Relaxed surfaces of ClNa2BH4 (P-3m1)

Miller indices refer to the conventional cell with roughly a = 4.1 Å, c = 13.2 Å. A slab's termination, or an adsorbate's site, needn't be the most stable one. Unless it was free, the lattice is the bulk crystal's, which may come from another functional.

A (11-20) slab (12 B, 12 Cl, 48 H and 24 Na atoms), relaxed in r2SCAN+rVV10 with the first 36 atoms held:
96
Lattice="7.0658 0 0 0 13.2914 0 0 0 27.0057" pbc="T T F"
H 0.604 2.952 11.437
H 6.462 10.339 11.437
H 4.137 2.952 11.489
H 2.929 10.339 11.489
Cl 0 0 12.483
Na 2.355 1.594 12.483
H 5.858 2.952 12.483
B 4.711 3.34 12.483
H 4.711 4.564 12.483
Na 2.355 5.059 12.483
Cl 0 6.646 12.483
Na 4.711 8.232 12.483
H 2.355 8.728 12.483
B 2.355 9.951 12.483
H 1.208 10.339 12.483
Na 4.711 11.697 12.483
H 0.604 2.952 13.529
H 4.137 2.952 13.477
H 2.929 10.339 13.477
H 6.462 10.339 13.529
Cl 3.533 0 14.523
Na 5.888 1.594 14.523
H 2.325 2.952 14.523
B 1.178 3.34 14.523
H 1.178 4.564 14.523
Na 5.888 5.059 14.523
Cl 3.533 6.646 14.523
Na 1.178 8.232 14.523
H 5.888 8.728 14.523
B 5.888 9.951 14.523
H 4.741 10.339 14.523
Na 1.178 11.697 14.523
H 0.604 2.952 15.516
H 6.462 10.339 15.516
H 4.137 2.952 15.569
H 2.929 10.339 15.569
H 5.099 3.645 7.359
H 1.967 9.647 7.359
H 3.139 3.341 7.585
H 3.927 9.951 7.585
B 4.255 3.248 8.124
B 2.811 10.044 8.124
H 4.444 2.066 8.399
H 2.622 11.226 8.399
Cl 0 6.646 8.522
Na 2.205 1.497 8.613
Na 2.211 5.083 8.632
Na 4.855 8.209 8.632
Na 4.861 11.795 8.613
Cl 0 0 8.652
H 4.24 3.892 9.17
H 2.826 9.4 9.17
H 0.409 3.153 9.44
H 6.656 10.138 9.44
H 2.226 2.987 10.288
H 4.839 10.304 10.288
Na 5.815 1.617 10.416
B 1.094 3.4 10.428
Na 5.872 5.088 10.407
Na 1.194 8.203 10.407
B 5.972 9.892 10.428
Na 1.251 11.674 10.416
Cl 3.533 6.646 10.456
Cl 3.533 0 10.551
H 1.147 4.61 10.559
H 5.919 8.681 10.559
H 4.68 4.61 16.446
H 2.386 8.681 16.446
Cl 0 0 16.455
Na 2.282 1.617 16.589
B 4.626 3.4 16.578
Na 2.339 5.088 16.598
Cl 0 6.646 16.55
Na 4.727 8.203 16.598
B 2.439 9.892 16.578
Na 4.784 11.674 16.589
H 5.759 2.987 16.718
H 1.307 10.304 16.718
H 3.942 3.153 17.565
H 3.124 10.138 17.565
H 0.707 3.892 17.836
H 6.359 9.4 17.836
Cl 3.533 0 18.354
Na 5.738 1.497 18.393
Na 5.744 5.083 18.373
Na 1.322 8.209 18.373
Na 1.328 11.795 18.393
Cl 3.533 6.646 18.483
H 0.911 2.066 18.606
H 6.155 11.226 18.606
B 0.722 3.248 18.882
B 6.344 10.044 18.882
H 6.672 3.341 19.421
H 0.394 9.951 19.421
H 1.566 3.645 19.647
H 5.5 9.647 19.647

A (01-12) slab (8 B, 8 Cl, 32 H and 16 Na atoms), relaxed in r2SCAN+rVV10 with the first 26 atoms held:
64
Lattice="4.0795 0 0 0 15.0528 0 0 0 27.7476" pbc="T T F"
B 2.04 12.656 11.802
H 2.04 4.832 11.995
Na 0 14.751 12.022
Cl 2.04 1.658 12.314
H 2.04 6.794 12.251
Cl 0 9.185 12.314
H 2.04 11.576 12.377
Na 0 3.619 12.606
H 2.04 13.537 12.633
B 2.04 5.713 12.826
H 1.046 5.64 13.514
H 3.033 5.64 13.514
Na 0 11.691 13.649
Na 2.04 8.337 14.099
H 0.994 14.388 14.233
H 3.086 14.388 14.233
B 0 14.315 14.922
Na 2.04 1.356 15.142
H 0 6.491 15.114
Cl 0 3.317 15.434
H 0 8.452 15.371
Cl 2.04 10.843 15.434
H 0 13.234 15.496
Na 2.04 5.277 15.725
H 0 0.143 15.753
B 0 7.371 15.945
H 0.995 10.791 7.879
H 3.085 10.791 7.879
Na 0 8.715 8.016
H 0 12.409 8.44
B 0 11.195 8.451
H 0 3.212 8.776
Na 2.04 13.361 9.034
H 0 5.172 9.063
Cl 0 0.163 9.299
Cl 2.04 7.764 9.297
Na 2.04 2.168 9.553
B 0 4.092 9.628
H 0 10.778 9.606
H 0.985 4.005 10.335
H 3.095 4.005 10.335
Na 2.04 10.121 10.669
Na 0 6.499 10.93
H 1.045 12.709 11.106
H 3.035 12.709 11.106
H 0.995 7.319 16.642
H 3.085 7.319 16.642
Na 2.04 13.529 16.818
Na 0 9.906 17.079
H 1.055 0.971 17.412
H 3.024 0.971 17.412
B 2.04 0.883 18.12
H 2.04 9.249 18.141
Na 0 2.807 18.195
Cl 2.04 4.812 18.448
Cl 0 12.263 18.451
Na 0 6.667 18.714
H 2.04 14.856 18.685
H 2.04 1.763 18.971
H 2.04 7.618 19.308
B 2.04 8.833 19.297
Na 2.04 11.313 19.731
H 1.045 9.236 19.869
H 3.034 9.236 19.869

A (01-13) slab (16 B, 16 Cl, 64 H and 32 Na atoms), relaxed in r2SCAN+rVV10 with the first 54 atoms held:
128
Lattice="8.1589 0 0 -2.0397 16.9998 0 0 0 25.8689" pbc="T T F"
Na 2.04 10.107 11.025
Na 6.119 10.107 11.025
H -1.046 12.865 11.104
H 1.046 12.865 11.104
H 3.033 12.865 11.104
H 5.126 12.865 11.104
B 0 4.08 11.312
B 4.079 4.08 11.312
Na 2.04 1.981 11.48
Na 6.119 1.981 11.48
Cl 0 0 11.553
Cl 4.079 0 11.553
Na 0 15.019 11.626
Na 4.079 15.019 11.626
B 2.04 12.92 11.794
B 6.119 12.92 11.794
H 0.994 4.134 12.003
H 3.086 4.134 12.003
H 5.073 4.134 12.003
H 7.165 4.134 12.003
Na 0 6.892 12.082
Na 4.079 6.892 12.082
H 2.04 13.938 12.45
H 6.119 13.938 12.45
H 2.04 11.963 12.557
H 6.119 11.963 12.557
Cl 0 9.601 12.934
Cl 4.079 9.601 12.934
H 2.04 7.239 13.312
H 6.119 7.239 13.312
H 2.04 5.264 13.419
H 6.119 5.264 13.419
Na 0 12.31 13.787
Na 4.079 12.31 13.787
H -0.994 15.068 13.866
H 0.994 15.068 13.866
H 3.086 15.068 13.866
H 5.073 15.068 13.866
B 2.04 6.282 14.075
B 6.119 6.282 14.075
Na 0 4.183 14.242
Na 4.079 4.183 14.242
Cl 2.04 2.203 14.316
Cl 6.119 2.203 14.316
Na 0 0.222 14.389
Na 4.079 0.222 14.389
B 0 15.123 14.556
B 4.079 15.123 14.556
H 1.046 6.337 14.765
H 3.033 6.337 14.765
H 5.126 6.337 14.765
H 7.113 6.337 14.765
Na 2.04 9.095 14.844
Na 6.119 9.095 14.844
Cl 7.194 5.813 7.386
H 3.112 1.398 7.516
H 1.145 1.48 7.494
H 6.211 0.97 7.718
H 4.21 10.138 7.729
H 0.163 10.059 7.751
H 6.144 2.943 7.928
Na 0.227 3.507 7.872
B 2.142 1.708 8.176
B 6.236 1.882 8.529
H 2.237 2.89 8.475
Na -0.024 7.972 8.537
Na 4.15 8.127 8.586
H -0.018 11.818 8.643
B 4.538 10.747 8.736
H 4.107 11.881 8.652
B 0.446 10.696 8.752
H 1.664 10.75 8.847
H 5.758 10.753 8.81
Cl 0.024 14.915 8.838
Na -1.985 16.845 8.759
Na 2.111 16.905 8.772
Na 2.042 13.048 8.944
Na 6.144 13.061 8.946
Cl 4.101 14.938 8.857
H 2.07 1.054 9.215
H 7.272 1.849 9.172
H 5.302 1.804 9.303
Na 6.011 4.718 9.578
H 4.078 10.215 9.745
H -0.011 10.16 9.76
Cl 2.086 7.541 10.149
Cl 6.087 7.518 10.306
H 0.018 5.025 10.529
H 4.081 3.069 10.636
H 4.036 5.046 10.556
H 0.007 3.047 10.665
H -0.001 16.133 15.233
H 4.072 16.155 15.204
H 0.044 14.156 15.313
H 4.061 14.177 15.34
Cl 6.152 11.684 15.563
Cl 1.994 11.662 15.72
H 0.002 8.988 16.124
H 4.091 9.042 16.109
Na 6.227 14.484 16.29
H 0.817 0.398 16.566
H 7.006 0.354 16.697
H 4.049 1.149 16.654
Na 6.094 6.142 16.923
Na 2.037 6.154 16.925
Cl -0.021 4.265 17.012
Cl 4.055 4.287 17.031
H 2.415 8.452 17.022
Na 1.968 2.297 17.097
Na 6.065 2.358 17.11
H 6.481 8.45 17.059
B -0.458 8.456 17.133
B 3.633 8.506 17.117
H -0.027 7.321 17.217
H 4.097 7.384 17.226
B 8.042 0.321 17.34
Na -0.07 11.075 17.283
Na 4.104 11.231 17.332
H 1.843 16.312 17.394
B 3.977 0.495 17.693
H 6.094 16.26 17.94
Na 3.852 15.696 17.997
H -0.13 9.065 18.14
H 3.917 9.144 18.118
H -0.092 1.232 18.151
H 4.974 0.723 18.375
H 3.007 0.805 18.353
Cl 5.044 13.39 18.483

A (11-22) slab (12 B, 12 Cl, 48 H and 24 Na atoms), relaxed in r2SCAN+rVV10 with the first 38 atoms held:
96
Lattice="7.0658 0 0 0 13.9034 0 0 0 28.202" pbc="T T F"
H 2.355 7.146 11.787
H 2.325 1.027 12.042
B 2.355 8.316 12.146
B 1.178 1.398 12.156
H 1.208 8.687 12.26
H 1.178 2.568 12.515
Na 5.888 3.041 12.661
Na 4.711 9.985 12.658
H 0.604 0.736 12.992
H 4.137 0.72 13.043
Cl 3.533 4.558 13.126
Cl 0 11.509 13.126
H 2.929 8.395 13.21
H 6.462 8.38 13.26
Na 1.178 6.074 13.592
Na 2.355 13.033 13.594
H 5.888 6.548 13.737
H 5.858 0.429 13.992
B 4.711 0.799 14.106
B 5.888 7.718 14.096
H 4.741 8.088 14.21
H 4.711 1.969 14.465
Na 2.355 2.443 14.61
Na 1.178 9.387 14.608
H 4.137 0.137 14.942
H 0.604 0.122 14.992
Cl 0 3.959 15.076
Cl 3.533 10.911 15.076
H 2.929 7.781 15.21
H 6.462 7.797 15.159
Na 4.711 5.476 15.541
Na 5.888 12.435 15.544
H 2.355 5.949 15.687
H 2.325 13.733 15.942
B 2.355 7.119 16.046
B 1.178 0.201 16.056
H 1.208 7.49 16.16
H 1.178 1.371 16.415
H 3.593 9.566 7.533
H 1.598 9.535 7.699
H 2.598 11.219 8.127
B 2.63 9.993 8.151
H 5.026 2.015 8.808
Na 4.903 10.786 9
Na 5.445 4.148 9.054
H 6.68 9.028 9.114
Cl 3.336 5.612 9.317
H 2.78 9.656 9.326
H 3.111 2.07 9.352
Na 1.676 7.714 9.409
Cl 6.93 12.606 9.429
B 4.26 1.866 9.747
Na 2.19 13.857 9.829
H 4.961 8.409 9.872
B 6.102 8.723 10.149
H 4.375 0.731 10.156
H 4.507 2.654 10.661
H 6.684 7.825 10.719
Na 1.177 10.603 10.664
Na 2.317 3.653 10.862
H 6.091 9.709 10.88
H 0.585 1.347 11.08
Cl 6.965 4.946 11.086
H 2.95 8.969 11.31
Cl 3.522 12.016 11.316
Na 4.707 6.686 11.542
Na 5.841 13.522 11.681
Na 4.758 8.898 16.521
Na 5.892 1.831 16.66
Cl 0.011 10.404 16.886
H 0.583 13.452 16.892
Cl 3.633 3.571 17.116
H 2.948 7.17 17.122
Na 1.215 4.864 17.34
H 4.508 12.711 17.322
H 3.915 0.692 17.483
H 6.092 5.863 17.541
Na 2.356 11.817 17.538
H 6.224 7.786 18.046
B 4.496 13.697 18.053
H 5.637 0.108 18.33
Na 1.343 8.564 18.373
B 6.339 6.651 18.455
Na 1.857 0.803 18.793
Cl 3.669 9.814 18.773
Cl 0.197 2.905 18.885
H 0.422 6.447 18.85
H 0.753 12.764 18.876
Na 5.154 4.369 19.148
H 3.919 13.392 19.088
Na 5.696 11.634 19.202
H 5.573 6.502 19.393
H 0.935 11.201 20.075
B 0.903 12.427 20.051
H 1.935 12.886 20.503
H 7.006 12.855 20.669

A (10-10) slab (6 B, 6 Cl, 24 H and 12 Na atoms), relaxed in r2SCAN+rVV10 with the first 18 atoms held:
48
Lattice="4.0795 0 0 0 13.2914 0 0 0 27.7436" pbc="T T F"
H 2.04 2.952 11.547
B 2.04 3.34 12.694
H 2.04 4.564 12.694
Na 2.04 8.232 12.694
H 0 10.339 12.664
Na 2.04 11.697 12.694
H 1.046 2.952 13.268
H 3.033 2.952 13.268
Cl 0 0 13.872
Cl 0 6.646 13.872
H 1.046 10.339 14.476
H 3.033 10.339 14.476
Na 2.04 1.594 15.049
Na 2.04 5.059 15.049
H 2.04 8.728 15.049
B 2.04 9.951 15.049
H 0 2.952 15.08
H 2.04 10.339 16.197
H 1.054 10.392 7.458
H 3.025 10.392 7.458
H 2.04 8.708 7.836
B 2.04 9.93 7.988
Na 0 8.365 9.103
H 2.04 10.171 9.185
Na 0 11.609 9.175
Cl 2.04 6.632 10.372
Cl 2.04 13.284 10.415
H 0.994 10.314 10.956
H 3.086 10.314 10.956
H 0 8.711 11.541
B 0 9.933 11.529
Na 0 1.457 11.596
Na 0 5.255 11.572
Na 0 11.834 16.148
B 0 3.358 16.214
H 0 4.581 16.202
Na 0 8.037 16.172
H 0.994 2.977 16.787
H 3.086 2.977 16.787
Cl 2.04 0.008 17.329
Cl 2.04 6.66 17.371
Na 0 1.683 18.569
H 2.04 3.12 18.558
Na 0 4.926 18.641
B 2.04 3.361 19.755
H 2.04 4.583 19.908
H 1.054 2.899 20.286
H 3.025 2.899 20.286

A (10-14) slab (10 B, 10 Cl, 40 H and 20 Na atoms), relaxed in r2SCAN+rVV10 with the first 34 atoms held:
80
Lattice="4.0795 0 0 0 19.4001 0 0 0 28.2271" pbc="T T F"
Cl 2.04 1.98 11.693
Cl 2.04 11.68 11.693
H 2.04 18.238 11.79
Na 0 3.924 12.042
Na 2.04 8.872 12.146
H 0 15.396 12.251
H 1.046 6.643 12.377
H 3.033 6.643 12.377
B 2.04 5.96 12.487
B 0 14.826 13.319
H 0.994 14.142 13.43
H 3.086 14.142 13.43
H 2.04 5.39 13.556
Na 0 11.914 13.661
Na 2.04 16.862 13.765
H 0 2.548 14.016
Cl 0 9.106 14.114
Cl 0 18.806 14.114
H 0 15.664 14.211
Na 2.04 1.351 14.462
Na 0 6.298 14.566
H 2.04 12.823 14.671
H 0.994 4.07 14.797
H 3.086 4.07 14.797
B 0 3.387 14.908
B 2.04 12.252 15.74
H 1.046 11.569 15.85
H 3.033 11.569 15.85
H 0 2.816 15.976
Na 2.04 9.341 16.082
Na 0 14.288 16.185
H 2.04 19.375 16.437
Cl 2.04 6.533 16.534
Cl 2.04 16.233 16.534
H 0 1.37 7.503
H 1.002 19.158 8.097
H 3.078 19.158 8.097
B 0 0.417 8.271
Na 2.04 2.198 8.856
Na 0 17.088 8.958
Cl 0 4.347 9.273
H 0 7.61 9.334
Cl 0 14.201 9.331
H 0 0.861 9.422
Na 2.04 6.223 9.628
H 0.999 9.306 9.624
H 3.081 9.306 9.624
H 2.04 18.018 9.823
B 0 8.684 9.932
Na 0 11.483 9.871
B 2.04 17.421 10.884
H 1.052 16.731 10.998
H 3.027 16.731 10.998
H 0 8.479 11.137
Na 2.04 14.479 11.152
Na 0 0.058 11.451
H 2.04 5.105 11.614
H 2.04 13.107 16.613
Na 0 18.154 16.776
Na 2.04 3.733 17.075
H 0 9.733 17.09
H 1.052 1.481 17.229
H 3.027 1.481 17.229
B 2.04 0.792 17.343
B 0 9.528 18.295
H 2.04 0.194 18.404
Na 0 6.73 18.356
H 0.999 8.906 18.603
H 3.081 8.906 18.603
Na 2.04 11.99 18.6
H 0 17.351 18.805
Cl 0 4.011 18.896
H 0 10.603 18.893
Cl 0 13.865 18.954
Na 0 1.125 19.269
Na 2.04 16.015 19.371
B 0 17.796 19.956
H 1.002 18.455 20.13
H 3.078 18.455 20.13
H 0 16.843 20.724

A (10-11) slab (16 B, 16 Cl, 64 H and 32 Na atoms), relaxed in r2SCAN+rVV10 with the first 50 atoms held:
128
Lattice="8.1589 0 0 2.0397 13.7529 0 0 0 28.4774" pbc="T T F"
B 2.04 1.715 12.251
B 6.119 1.715 12.251
H 3.086 8.929 12.357
H 5.073 8.929 12.357
H 7.165 8.929 12.357
H 9.152 8.929 12.357
H 4.079 7.225 12.497
H 8.159 7.225 12.497
Cl 2.04 11.938 12.532
Cl 6.119 11.938 12.532
H 2.04 2.898 12.566
H 6.119 2.898 12.566
H 1.046 1.193 12.706
H 3.033 1.193 12.706
H 5.126 1.193 12.706
H 7.113 1.193 12.706
B 4.079 8.407 12.812
B 8.159 8.407 12.812
Na 2.04 6.443 13.508
Na 6.119 6.443 13.508
H 4.079 8.487 14.02
H 8.159 8.487 14.02
Na 4.079 13.176 14.079
Na 8.159 13.176 14.079
Cl 4.079 4.608 14.239
Cl 8.159 4.608 14.239
Na 2.04 9.792 14.398
Na 6.119 9.792 14.398
H 4.079 0.728 14.457
H 8.159 0.728 14.457
Na 2.04 2.772 14.969
Na 6.119 2.772 14.969
B 4.079 0.808 15.666
B 8.159 0.808 15.666
H 3.033 8.022 15.771
H 5.126 8.022 15.771
H 7.113 8.022 15.771
H 9.205 8.022 15.771
H 2.04 6.317 15.912
H 6.119 6.317 15.912
Cl 4.079 11.03 15.946
Cl 8.159 11.03 15.946
H 4.079 1.991 15.98
H 8.159 1.991 15.98
H 0.994 0.286 16.121
H 3.086 0.286 16.121
H 5.073 0.286 16.121
H 7.165 0.286 16.121
B 2.04 7.5 16.226
B 6.119 7.5 16.226
H 8.15 2.726 7.574
Cl 8.308 5.955 7.6
H 3.505 2.554 7.679
H 6.13 9.201 8.147
H 2.085 9.395 8.128
Na 6.107 11.383 8.148
Na 2.015 11.593 8.175
Na 6.503 4.19 8.318
Na 1.829 4.047 8.372
H 4.249 4.15 8.638
H 7.402 1.324 8.747
B 8.243 2.187 8.666
H 5.22 2.373 8.671
B 4.138 2.92 8.651
H 1.205 1.755 8.811
B 5.72 9.132 9.295
H 4.5 9.211 9.285
B 1.686 9.273 9.277
H 8.624 9.312 9.275
Cl 4.128 12.68 9.252
Cl 8.067 12.656 9.285
H 8.039 3.036 9.545
H 3.503 2.629 9.659
H 2.078 8.214 9.722
H 6.084 8.083 9.777
Na 8.171 7.127 9.955
H 6.16 10.047 9.984
H 2.106 10.181 9.989
Na 4.045 7.155 10.235
Na 4.083 0.463 10.539
Na 8.183 0.362 10.64
Cl 2.048 5.397 10.908
Cl 6.13 5.398 10.901
H 2.025 1.65 11.038
H 6.124 1.66 11.032
Na 8.164 10.639 11.139
Na 4.105 10.659 11.121
Na 4.101 3.656 11.602
Na 8.165 3.631 11.702
Na 4.074 5.584 16.775
Na 8.138 5.56 16.876
Na 6.115 12.329 17.338
H 2.055 7.566 17.44
H 6.114 7.555 17.445
Na 2.014 12.309 17.356
Cl 2.031 3.818 17.57
Cl 6.108 3.817 17.577
Na 4.055 8.853 17.838
Na 8.156 8.752 17.938
Na 8.194 2.061 18.243
Na 4.067 2.088 18.522
H 4.014 12.787 18.488
H 8.118 12.921 18.494
H 6.154 1.132 18.7
H 2.002 1.001 18.755
H 8.735 6.586 18.819
H 4.199 6.179 18.933
H 7.738 0.004 19.192
B 6.519 0.083 19.182
Cl 1.991 10.288 19.225
Cl 6.211 10.312 19.193
B 4.433 13.695 19.2
H 5.654 13.656 19.202
H 2.875 7.46 19.666
H 4.837 7.891 19.73
H 7.99 5.066 19.84
B 8.1 6.295 19.827
H 7.019 6.842 19.806
B 3.996 7.028 19.811
Na 2.25 5.168 20.105
Na 5.735 5.026 20.159
H 6.109 0.014 20.331
Na 4.104 11.375 20.302
Na 8.171 11.585 20.33
H 4.034 13.573 20.35
H 8.734 6.661 20.799
Cl 3.93 3.26 20.877
H 4.089 6.489 20.903

A (01-12) slab (8 B, 8 Cl, 32 H and 16 Na atoms), relaxed in r2SCAN+rVV10 with the first 26 atoms held:
64
Lattice="4.0795 0 0 0 15.0528 0 0 0 26.8485" pbc="T T F"
B 2.04 12.656 11.353
H 2.04 4.832 11.545
Na 0 14.751 11.573
H 2.04 6.794 11.802
Cl 2.04 1.658 11.864
Cl 0 9.185 11.864
H 2.04 11.576 11.927
Na 0 3.619 12.156
H 2.04 13.537 12.184
B 2.04 5.713 12.376
H 1.046 5.64 13.065
H 3.033 5.64 13.065
Na 0 11.691 13.199
Na 2.04 8.337 13.649
H 0.994 14.388 13.784
H 3.086 14.388 13.784
B 0 14.315 14.472
Na 2.04 1.356 14.692
H 0 6.491 14.665
H 0 8.452 14.921
Cl 0 3.317 14.984
Cl 2.04 10.843 14.984
H 0 13.234 15.047
H 0 0.143 15.303
Na 2.04 5.277 15.276
B 0 7.371 15.496
H 0 4.607 7.595
H 0 12.202 7.615
Na 2.04 5.309 7.708
H 0.985 10.488 7.803
H 3.094 10.488 7.803
H 0 2.663 7.922
B 0 11.093 8.154
B 0 3.743 8.474
Na 2.04 12.879 8.485
Cl 0 15.002 8.853
Na 2.04 1.69 9.029
Cl 2.04 7.47 8.954
H 0.976 3.885 9.185
H 3.103 3.885 9.185
H 0 11.258 9.369
Na 2.04 10.025 9.92
Na 0 6.893 10.607
H 1.044 12.734 10.67
H 3.035 12.734 10.67
H 0.995 7.294 16.179
H 3.084 7.294 16.179
Na 2.04 13.135 16.241
Na 0 10.002 16.928
H 2.04 8.77 17.479
H 1.063 1.09 17.663
H 3.016 1.09 17.663
Na 0 3.286 17.819
Cl 0 12.558 17.894
Cl 2.04 5.026 17.995
B 2.04 1.232 18.374
Na 0 7.149 18.363
B 2.04 8.935 18.694
H 2.04 2.312 18.926
H 1.055 9.54 19.045
H 3.025 9.54 19.045
Na 0 14.719 19.141
H 2.04 7.826 19.234
H 2.04 0.368 19.254

A (0001) slab (4 B, 4 Cl, 16 H and 8 Na atoms), relaxed in r2SCAN+rVV10 with the first 12 atoms held:
32
Lattice="4.0795 0 0 0 7.0658 0 0 0 28.1114" pbc="T T F"
B 0 2.355 12.302
B 2.04 5.888 12.302
H 0 1.208 12.69
H 0.994 2.929 12.69
H 3.086 2.929 12.69
H 2.04 4.741 12.69
H 1.046 6.462 12.69
H 3.033 6.462 12.69
Na 2.04 1.178 14.048
Na 0 4.711 14.048
Cl 0 0 15.642
Cl 2.04 3.533 15.642
Na 2.04 5.863 7.966
Cl 0 0.019 8.946
Cl 2.04 3.554 9.012
Na 2.04 1.284 10.542
Na 0 4.623 10.603
H 0 2.347 11.08
H 2.04 5.898 11.076
Na 0 2.339 17.07
Na 2.04 5.81 17.441
H 2.04 2.097 18.41
H 0 5.669 18.491
H 0.989 3.95 18.58
H 3.09 3.95 18.58
H 1.046 0.447 18.916
H 3.034 0.447 18.916
B 0 4.552 18.947
B 2.04 1.103 19.109
Na 0 2.341 20.114
H 0 4.626 20.172
H 2.04 1.459 20.299

A (0001) slab (4 B, 4 Cl, 16 H and 8 Na atoms), relaxed in r2SCAN+rVV10 with the first 6 atoms held:
32
Lattice="4.0795 0 0 0 7.0658 0 0 0 28.1114" pbc="T T F"
Na 2.04 1.178 12.462
Na 0 4.711 12.462
Cl 0 0 14.056
Cl 2.04 3.533 14.056
Na 0 2.355 15.65
Na 2.04 5.888 15.65
Cl 0 7.006 7.573
Na 2.04 0.979 8.832
Na 0 4.949 9.099
H 0 2.591 9.407
H 2.04 4.994 10.015
B 0 2.564 10.641
H 1.049 6.614 10.617
H 3.03 6.614 10.617
B 2.04 5.938 10.786
H 0 1.402 11
H 0.998 3.12 11.048
H 3.081 3.12 11.048
H 2.04 5.521 11.93
H 0 5.077 16.182
H 1.042 0.413 17.063
H 3.038 0.413 17.063
H 2.04 2.131 17.111
B 0 4.661 17.325
B 2.04 0.969 17.47
H 0.99 3.985 17.494
H 3.089 3.985 17.494
H 0 5.605 18.096
H 2.04 0.942 18.705
Na 2.04 5.65 19.012
Na 0 2.554 19.279
Cl 2.04 3.592 20.539

A (01-13) slab (24 B, 24 Cl, 96 H and 48 Na atoms), relaxed in r2SCAN+rVV10 with the first 66 atoms held:
192
Lattice="8.1589 0 0 -2.0397 16.9998 0 0 0 31.3933" pbc="T T F"
Cl 0 9.601 12.934
Cl 4.079 9.601 12.934
H 2.04 7.239 13.312
H 6.119 7.239 13.312
H 2.04 5.264 13.419
H 6.119 5.264 13.419
Na 0 12.31 13.787
Na 4.079 12.31 13.787
H -0.994 15.068 13.866
H 0.994 15.068 13.866
H 3.086 15.068 13.866
H 5.073 15.068 13.866
B 2.04 6.282 14.075
B 6.119 6.282 14.075
Na 0 4.183 14.242
Na 4.079 4.183 14.242
Cl 2.04 2.203 14.316
Cl 6.119 2.203 14.316
Na 0 0.222 14.389
Na 4.079 0.222 14.389
B 0 15.123 14.556
B 4.079 15.123 14.556
H 1.046 6.337 14.765
H 3.033 6.337 14.765
H 5.126 6.337 14.765
H 7.113 6.337 14.765
Na 2.04 9.095 14.844
Na 6.119 9.095 14.844
H 0 16.141 15.212
H 4.079 16.141 15.212
H 0 14.166 15.319
H 4.079 14.166 15.319
Cl 2.04 11.804 15.697
Cl 6.119 11.804 15.697
H 0 9.442 16.074
H 4.079 9.442 16.074
H 0 7.467 16.182
H 4.079 7.467 16.182
Na 2.04 14.513 16.549
Na 6.119 14.513 16.549
H 0.994 0.271 16.629
H 3.086 0.271 16.629
H 5.073 0.271 16.629
H 7.165 0.271 16.629
B 0 8.485 16.837
B 4.079 8.485 16.837
Na 2.04 6.386 17.005
Na 6.119 6.386 17.005
Cl 0 4.405 17.078
Cl 4.079 4.405 17.078
Na 2.04 2.425 17.151
Na 6.119 2.425 17.151
B 0 0.325 17.319
B 4.079 0.325 17.319
H -0.994 8.54 17.527
H 0.994 8.54 17.527
H 3.086 8.54 17.527
H 5.073 8.54 17.527
Na 0 11.298 17.607
Na 4.079 11.298 17.607
H 0 1.344 17.974
H 4.079 1.344 17.974
H 2.04 16.368 18.082
H 6.119 16.368 18.082
Cl 0 14.006 18.459
Cl 4.079 14.006 18.459
Cl 7.135 5.873 7.32
H 3.107 1.51 7.592
H 1.139 1.638 7.627
H 0.121 10.113 7.741
H 4.156 10.23 7.738
H 6.232 0.982 7.802
H 6.245 2.955 7.913
Na 0.285 3.691 8.15
B 2.156 1.773 8.299
Na -0.137 8.027 8.531
B 6.254 1.927 8.574
Na 4.057 8.237 8.629
H 2.281 2.914 8.722
H -0.022 11.868 8.651
H 4.113 11.963 8.686
B 0.412 10.732 8.752
B 4.505 10.813 8.754
H 5.723 10.775 8.831
Na -1.978 16.888 8.777
Na 2.14 16.943 8.775
H 1.63 10.754 8.859
Cl 0.04 14.962 8.873
Cl 4.113 14.989 8.908
Na 2.045 13.061 9.008
Na 6.156 13.088 9.01
H 2.094 1.01 9.26
H 5.272 1.923 9.294
H 7.254 1.883 9.272
Na 5.753 4.768 9.369
H -0.073 10.2 9.75
H 4.021 10.288 9.756
H -0.039 4.936 10.153
Cl 1.987 7.579 10.151
H 3.776 5.076 10.32
Cl 5.999 7.534 10.314
H 4.225 3.186 10.775
H 0.188 3.08 10.851
B -0.229 4.192 11.103
Na 1.938 10.126 11.071
Na 6.043 10.146 11.093
H -1.411 12.218 11.136
H 2.665 12.204 11.147
B 3.82 4.246 11.219
Na 2.133 2.06 11.333
H 2.102 14.079 11.311
H 6.185 14.089 11.33
H 6.741 4.145 11.36
Na 6.176 1.986 11.471
H 0.746 12.645 11.499
H 4.828 12.651 11.496
Cl 0.058 0.103 11.626
Cl 4.131 0.11 11.624
Na 0.054 15.177 11.636
H 2.7 4.153 11.662
B 1.902 12.951 11.731
B 5.984 12.954 11.732
Na 4.127 15.164 11.654
H 0.372 4.642 12.059
H 4.591 4.628 12.082
Na -0.007 6.881 12.068
Na 3.974 6.867 12.111
H 2.117 12.925 12.924
H 6.198 12.91 12.925
H 1.961 10.698 18.468
H 6.042 10.683 18.469
H 1.668 1.966 19.334
H 5.608 1.98 19.312
Na 0.007 16.727 19.325
Na 4.185 16.741 19.282
H 7.498 2.455 19.732
Na 4.032 8.443 19.739
B 2.175 10.653 19.661
B 6.257 10.657 19.663
Cl 1.981 6.505 19.767
Cl 6.067 6.498 19.769
Na -0.054 8.43 19.757
Na 4.023 4.622 19.922
H -0.746 10.963 19.894
H 3.331 10.957 19.898
H 3.458 2.463 20.033
Na -0.093 4.548 20.061
H 1.974 9.519 20.063
H 6.057 9.529 20.082
B 6.378 2.362 20.175
H 5.494 11.404 20.247
B 2.268 2.416 20.29
H 1.411 11.39 20.257
Na 2.116 13.462 20.3
Na 6.221 13.482 20.322
H 1.852 3.528 20.542
H 5.973 3.422 20.619
H 6.423 1.532 21.074
Cl 2.16 16.073 21.079
H 2.078 1.672 21.24
Cl 6.172 16.029 21.242
H 4.138 13.32 21.638
H 0.073 13.408 21.643
Na 4.446 1.84 22.025
H 2.945 4.725 22.121
H 4.927 4.685 22.099
H -0.054 5.598 22.133
Na 2.003 10.519 22.383
Na 6.114 10.547 22.386
Cl -0.04 8.646 22.521
Cl 4.046 8.618 22.485
H 6.529 12.853 22.534
Na 1.978 6.72 22.617
Na 6.019 6.664 22.619
H 2.436 12.833 22.562
B 3.654 12.795 22.639
B -0.412 12.876 22.641
H -0.242 3.694 22.672
H 4.046 11.645 22.707
H 0.022 11.74 22.743
B 3.945 4.68 22.82
Na 4.102 15.371 22.765
Na 0.137 15.581 22.862
B -0.116 4.835 23.094
Na 1.755 2.917 23.244
H 3.953 3.653 23.48
H 3.966 5.626 23.591
H 4.003 13.377 23.655
H -0.121 13.495 23.652
H 0.901 4.969 23.767
H 7.092 5.098 23.801
Cl 3.064 0.735 24.073
